Relaxed surfaces of ZnCd3O4 (Pmn21)

Miller indices refer to the conventional cell with roughly a = 7.1 Å, b = 6.1 Å, c = 5.6 Å. A slab's termination, or an adsorbate's site, needn't be the most stable one. Unless it was free, the lattice is the bulk crystal's, which may come from another functional.

A (010) slab (12 Cd, 16 O and 4 Zn atoms), relaxed in r2SCAN+rVV10:
32
Lattice="5.5329 0 0 0 7.0347 0 0 0 24.5227" pbc="T T F"
O 3.312 1.875 7.22
O 3.312 5.16 7.22
Cd 5.367 1.785 7.537
Cd 5.367 5.25 7.537
Cd 2.791 0 8.12
Zn 2.793 3.517 8.07
O 0.843 3.517 8.231
O 0.618 0 8.42
O 3.418 3.517 9.996
O 3.617 0 10.209
Zn 0.032 0 10.323
Cd 0.069 3.517 10.312
O 0.626 1.626 11.233
Cd 2.836 1.774 11.161
Cd 2.836 5.261 11.161
O 0.626 5.409 11.233
O 3.393 1.892 13.29
O 3.393 5.143 13.29
Cd 0.069 1.744 13.362
Cd 0.069 5.291 13.362
Cd 2.835 0 14.21
Zn 2.798 3.517 14.2
O 0.851 3.517 14.314
O 0.652 0 14.527
O 3.384 3.517 16.102
O 3.61 0 16.292
Cd 0.025 3.517 16.403
Zn 0.027 0 16.453
Cd 2.6 1.733 16.986
Cd 2.6 5.302 16.986
O 0.546 1.642 17.303
O 0.546 5.392 17.303

A (100) slab (12 Cd, 16 O and 4 Zn atoms), relaxed in r2SCAN+rVV10 with the first 16 atoms held:
32
Lattice="5.5329 0 0 0 6.1034 0 0 0 26.8102" pbc="T T F"
O 0.576 1.97 10.707
Cd 2.785 2.02 10.845
Cd 0.019 4.084 10.809
O 3.343 4.133 10.946
O 3.357 0.829 12.585
Cd 0.03 0.967 12.585
O 0.814 5.041 12.585
Zn 2.775 5.061 12.585
O 3.343 4.133 14.225
Cd 2.785 2.02 14.326
Cd 0.019 4.084 14.362
O 0.576 1.97 14.464
Zn 0.008 1.043 16.103
O 3.581 1.063 16.103
Cd 2.797 5.137 16.103
O 0.59 5.274 16.103
O 3.336 4.185 7.194
O 0.581 1.981 7.422
Cd 2.678 2.195 7.459
Cd 5.424 3.981 7.469
Zn 0.017 1.055 9.028
O 3.587 1.075 9.048
Cd 2.793 5.155 9.057
O 0.587 5.281 9.052
O 0.607 1.943 17.748
Cd 2.811 2.051 17.917
Cd 0.065 4.046 17.883
O 3.393 4.152 17.973
Zn 2.644 5.312 19.316
Cd 5.467 0.743 19.449
O 3.382 0.89 19.651
O 0.851 4.969 19.671

A (110) slab (18 Cd, 24 O and 6 Zn atoms), relaxed in r2SCAN+rVV10:
48
Lattice="5.5329 0 0 0 9.3133 0 0 0 27.3654" pbc="T T F"
O 0.577 8.73 7.199
Cd 2.636 8.41 7.436
O 3.341 6.427 7.651
Cd 5.403 6.822 7.752
O 0.585 2.507 8.409
Cd 2.682 2.574 8.546
O 3.587 0.641 8.611
Zn 0.032 0.685 8.559
Zn 2.784 5.894 9.432
O 0.828 5.934 9.456
Cd 0.031 3.958 9.879
O 3.36 4.084 9.906
O 0.598 -0.001 10.39
Cd 2.81 9.258 10.576
O 3.385 7.169 10.83
Cd 0.062 7.276 11.006
Cd 2.809 3.367 11.922
Cd 0.059 1.335 12.031
O 0.604 3.451 11.956
O 3.379 1.266 12.211
Cd 2.821 6.654 12.88
O 0.614 6.517 12.979
Zn 0.036 4.678 13.367
O 3.608 4.709 13.422
O 0.842 0.634 13.943
Zn 2.802 0.664 13.998
O 3.38 8.139 14.387
Cd 0.054 8.002 14.486
O 0.613 4.077 15.155
Cd 2.826 4.008 15.334
O 3.37 1.891 15.409
Cd 0.042 1.975 15.443
Cd 2.829 7.38 16.359
O 0.619 7.487 16.535
Cd 0.044 5.398 16.789
O 3.364 5.343 16.975
O 0.593 1.259 17.459
Cd 2.797 1.384 17.486
O 3.594 8.722 17.909
Zn 0.018 8.762 17.933
Cd 5.448 2.769 18.819
O 0.821 4.701 18.754
Zn 2.799 4.658 18.807
O 3.352 2.836 18.957
Cd 2.636 7.834 19.613
O 0.574 8.229 19.715
Cd 5.402 6.246 19.929
O 3.343 5.926 20.167

A (120) slab (24 Cd, 32 O and 8 Zn atoms), relaxed in r2SCAN+rVV10:
64
Lattice="5.5329 0 0 0 15.3362 0 0 0 25.0651" pbc="T T F"
O 3.601 13.358 7.131
Zn 5.404 13.542 7.546
O 0.609 15.249 7.493
Cd 2.711 15.2 7.564
O 3.356 3.947 7.919
Cd 5.42 4.286 8.106
O 0.594 6.28 8.214
Cd 2.659 5.904 8.351
O 3.355 9.959 8.413
Cd 2.816 12.015 8.616
O 0.602 12.139 8.647
Cd 5.441 10.088 8.69
Cd 0.036 0.893 9.334
O 3.359 0.961 9.321
Zn 2.801 2.836 9.408
O 0.841 2.898 9.441
Zn 0.023 6.912 9.955
O 3.599 6.88 10.028
O 0.598 8.768 10.24
Cd 2.801 8.906 10.186
O 3.358 12.805 10.676
Cd 0.035 12.944 10.656
Cd 2.819 14.915 10.96
O 0.608 15.008 11.091
O 3.39 3.571 11.161
Cd 0.061 3.627 11.352
O 0.614 5.754 11.458
Cd 2.821 5.626 11.634
O 3.374 9.838 12.099
Cd 0.047 9.701 12.157
O 0.843 11.716 12.243
Zn 2.809 11.722 12.227
Zn 0.043 0.387 12.838
O 3.609 0.394 12.823
Cd 2.813 2.408 12.908
O 0.607 2.271 12.966
Cd 0.054 6.484 13.431
O 3.38 6.356 13.607
Cd 2.827 8.483 13.713
O 0.624 8.538 13.904
O 3.374 12.438 13.975
Cd 0.053 12.531 14.105
Cd 2.802 14.501 14.409
O 0.591 14.64 14.389
O 3.364 3.341 14.825
Cd 0.035 3.204 14.879
O 0.833 5.229 15.037
Zn 2.79 5.197 15.11
O 3.608 9.212 15.625
Zn 0.035 9.273 15.657
O 0.592 11.148 15.745
Cd 2.802 11.216 15.731
Cd 0.049 0.095 16.449
Cd 2.674 2.021 16.375
O 3.368 15.307 16.418
O 0.588 2.151 16.652
Cd 5.425 6.205 16.714
O 3.36 5.829 16.851
Cd 2.654 7.824 16.959
O 0.59 8.163 17.146
Cd 5.478 12.245 17.502
Zn 2.637 13.904 17.519
O 3.376 12.197 17.572
O 0.835 14.087 17.934

A (010) slab (12 Cd, 16 O and 4 Zn atoms), relaxed in r2SCAN+rVV10:
32
Lattice="5.5329 0 0 0 7.0347 0 0 0 24.9277" pbc="T T F"
O 3.335 3.517 7.198
O 3.59 0 7.419
Cd 5.399 3.517 7.536
Zn 5.38 0 7.842
Cd 2.801 1.767 8.287
Cd 2.801 5.267 8.287
O 0.603 1.664 8.369
O 0.603 5.371 8.369
Cd 0.032 1.763 10.527
O 3.371 1.885 10.46
O 3.371 5.149 10.46
Cd 0.032 5.272 10.527
Cd 2.838 0 11.426
Zn 2.819 3.517 11.393
O 0.86 3.517 11.458
O 0.637 0 11.648
O 3.403 3.517 13.279
Zn 0.053 0 13.535
O 3.626 0 13.47
Cd 0.071 3.517 13.502
Cd 2.798 1.754 14.401
Cd 2.798 5.28 14.401
O 0.604 1.632 14.467
O 0.604 5.403 14.467
Cd 0.035 1.75 16.641
O 3.369 1.854 16.559
O 3.369 5.181 16.559
Cd 0.035 5.285 16.641
Zn 2.613 3.517 17.086
Cd 2.633 0 17.392
O 0.823 3.517 17.509
O 0.569 0 17.73

A (110) slab (18 Cd, 24 O and 6 Zn atoms), relaxed in r2SCAN+rVV10:
48
Lattice="5.5329 0 0 0 9.3133 0 0 0 27.5107" pbc="T T F"
O 0.846 1.944 7.1
Zn 2.625 1.697 7.563
O 3.351 9.29 7.643
Cd 5.435 0.197 7.757
O 0.588 5.401 8.302
Cd 0.058 3.342 8.538
O 3.385 3.172 8.555
Cd 2.668 5.199 8.575
Cd 2.793 8.582 9.614
O 0.598 8.756 9.677
Cd 0.041 6.66 9.941
O 3.375 6.535 10.096
O 0.586 2.53 10.604
Cd 2.796 2.631 10.645
Zn 0.025 0.702 11.074
O 3.594 0.676 11.097
Zn 2.793 5.948 11.895
O 0.838 5.961 11.852
Cd 0.049 3.964 12.166
O 3.367 4.088 12.164
O 0.596 0.072 12.848
Cd 2.803 9.287 12.992
O 3.375 7.197 13.279
Cd 0.05 7.311 13.351
Cd 2.817 3.345 14.16
O 0.609 3.459 14.231
Cd 0.037 1.369 14.519
O 3.362 1.271 14.663
O 0.6 6.568 15.347
Cd 2.816 6.692 15.345
Zn 0.026 4.709 15.615
O 3.605 4.696 15.658
Zn 2.791 0.641 16.437
O 0.828 0.667 16.413
Cd 0.029 8.025 16.866
O 3.352 8.127 16.906
O 0.608 4.121 17.414
Cd 2.807 3.996 17.57
O 3.364 1.9 17.834
Cd 0.026 2.074 17.896
Cd 5.434 5.457 18.936
Cd 2.825 7.314 18.973
O 0.619 7.484 18.956
O 3.354 5.255 19.208
Cd 2.669 1.146 19.754
O 0.585 1.366 19.868
Zn 5.392 8.959 19.948
O 3.613 8.712 20.411

A (120) slab (24 Cd, 32 O and 8 Zn atoms), relaxed in r2SCAN+rVV10:
64
Lattice="5.5329 0 0 0 15.3362 0 0 0 25.4563" pbc="T T F"
O 3.36 1.23 7.159
Cd 5.436 1.389 7.485
O 0.588 3.381 7.557
Cd 2.675 3.119 7.762
O 3.357 7.335 8.019
Cd 5.437 7.517 8.22
O 0.861 9.382 8.197
Zn 2.642 8.984 8.554
O 3.607 13.324 8.82
Cd 2.818 15.292 8.813
O 0.611 15.267 8.949
Zn 5.407 13.532 9.19
Cd 0.043 4.131 9.512
O 3.377 3.964 9.625
Cd 2.803 6.065 9.682
O 0.608 6.21 9.822
O 3.389 9.996 10.007
Cd 0.052 10.159 10.032
Cd 2.812 12.082 10.342
O 0.617 12.249 10.375
O 3.355 0.929 10.794
Cd 0.031 0.883 10.893
Zn 2.801 2.788 11.106
O 0.84 2.87 11.115
O 3.605 6.907 11.545
Zn 0.031 6.915 11.568
O 0.596 8.797 11.716
Cd 2.804 8.904 11.825
O 3.36 12.777 12.383
Cd 0.03 12.943 12.39
Cd 2.833 14.917 12.448
O 0.624 15.032 12.627
O 3.391 3.531 12.829
Cd 0.066 3.646 13.008
Cd 2.797 5.62 13.066
O 0.593 5.786 13.073
Cd 0.037 9.659 13.631
O 3.362 9.766 13.74
Zn 2.798 11.648 13.888
O 0.838 11.656 13.911
Zn 0.035 0.439 14.35
O 3.607 0.356 14.342
Cd 2.798 2.344 14.564
O 0.589 2.298 14.662
O 3.383 6.314 15.082
Cd 0.045 6.481 15.114
Cd 2.818 8.404 15.424
O 0.622 8.567 15.449
O 3.375 12.353 15.634
Cd 0.037 12.498 15.774
O 0.611 14.599 15.831
Cd 2.81 14.432 15.945
Zn 2.641 5.031 16.266
O 3.378 3.296 16.508
Cd 0.052 3.271 16.643
O 0.841 5.239 16.636
Zn 5.408 9.579 16.902
Cd 2.671 11.046 17.236
O 3.627 9.181 17.259
O 0.59 11.228 17.437
Cd 5.442 0.108 17.694
O 3.354 15.182 17.9
Cd 2.67 1.838 17.971
O 0.594 1.997 18.297

A (010) slab (18 Cd, 24 O and 6 Zn atoms), relaxed in r2SCAN+rVV10 with the first 16 atoms held:
48
Lattice="5.5329 0 0 0 7.0347 0 0 0 30.626" pbc="T T F"
Cd 0.019 1.741 13.293
O 3.343 1.878 13.343
O 3.343 5.157 13.343
Cd 0.019 5.294 13.293
Cd 2.797 0 14.346
O 0.814 3.517 14.25
Zn 2.775 3.517 14.27
O 0.59 0 14.484
O 3.357 3.517 16.143
Cd 0.03 3.517 16.28
Zn 0.008 0 16.356
O 3.581 0 16.376
O 0.576 1.639 17.283
Cd 2.785 1.776 17.333
Cd 2.785 5.258 17.333
O 0.576 5.395 17.283
O 3.277 1.874 7.229
O 3.277 5.161 7.229
Cd 5.338 1.786 7.499
Cd 5.338 5.249 7.499
Cd 2.765 0 8.143
Zn 2.767 3.517 8.088
O 0.812 3.517 8.197
O 0.581 0 8.386
O 3.373 3.517 10.02
O 3.58 0 10.23
Zn 5.53 0 10.284
Cd 0.034 3.517 10.27
O 0.599 1.626 11.188
Cd 2.814 1.772 11.207
Cd 2.814 5.263 11.207
O 0.599 5.409 11.188
Cd 0.047 1.745 19.419
O 3.366 1.891 19.438
O 3.366 5.143 19.438
Cd 0.047 5.289 19.419
Zn 2.763 3.517 20.342
Cd 2.801 0 20.356
O 0.814 3.517 20.396
O 0.606 0 20.606
O 3.347 3.517 22.24
O 3.579 0 22.429
Zn 0.001 0 22.538
Cd 5.531 3.517 22.483
Cd 2.572 1.731 23.127
Cd 2.572 5.303 23.127
O 0.511 1.643 23.397
O 0.511 5.391 23.397

A (010) slab (18 Cd, 24 O and 6 Zn atoms), relaxed in r2SCAN+rVV10 with the first 20 atoms held:
48
Lattice="5.5329 0 0 0 7.0347 0 0 0 31.0311" pbc="T T F"
Cd 2.797 0 11.497
O 0.59 0 11.634
O 3.357 3.517 13.293
Cd 0.03 3.517 13.43
Zn 0.008 0 13.507
O 3.581 0 13.527
O 0.576 1.639 14.434
O 0.576 5.395 14.434
Cd 2.785 1.776 14.484
Cd 2.785 5.258 14.484
Cd 0.019 1.741 16.548
Cd 0.019 5.294 16.548
O 3.343 1.878 16.597
O 3.343 5.157 16.597
O 0.814 3.517 17.504
Zn 2.775 3.517 17.525
Cd 2.797 0 17.601
O 0.59 0 17.738
O 3.357 3.517 19.397
Cd 0.03 3.517 19.534
O 3.298 3.517 7.219
O 3.542 0 7.422
Cd 5.368 3.517 7.515
Zn 5.34 0 7.815
O 0.567 1.661 8.343
Cd 2.768 1.766 8.311
Cd 2.768 5.269 8.311
O 0.567 5.374 8.343
Cd 5.523 1.754 10.496
O 3.329 1.872 10.485
O 3.329 5.162 10.485
Cd 5.523 5.281 10.496
O 0.824 3.517 11.407
Zn 2.788 3.517 11.405
Zn 0.021 0 19.626
O 3.591 0 19.624
O 0.563 1.645 20.546
Cd 2.757 1.764 20.535
Cd 2.757 5.271 20.535
O 0.563 5.39 20.546
Cd 0.002 1.752 22.721
O 3.333 1.857 22.689
O 3.333 5.178 22.689
Cd 0.002 5.283 22.721
Zn 2.573 3.517 23.216
Cd 2.602 0 23.516
O 0.776 3.517 23.609
O 0.532 0 23.812
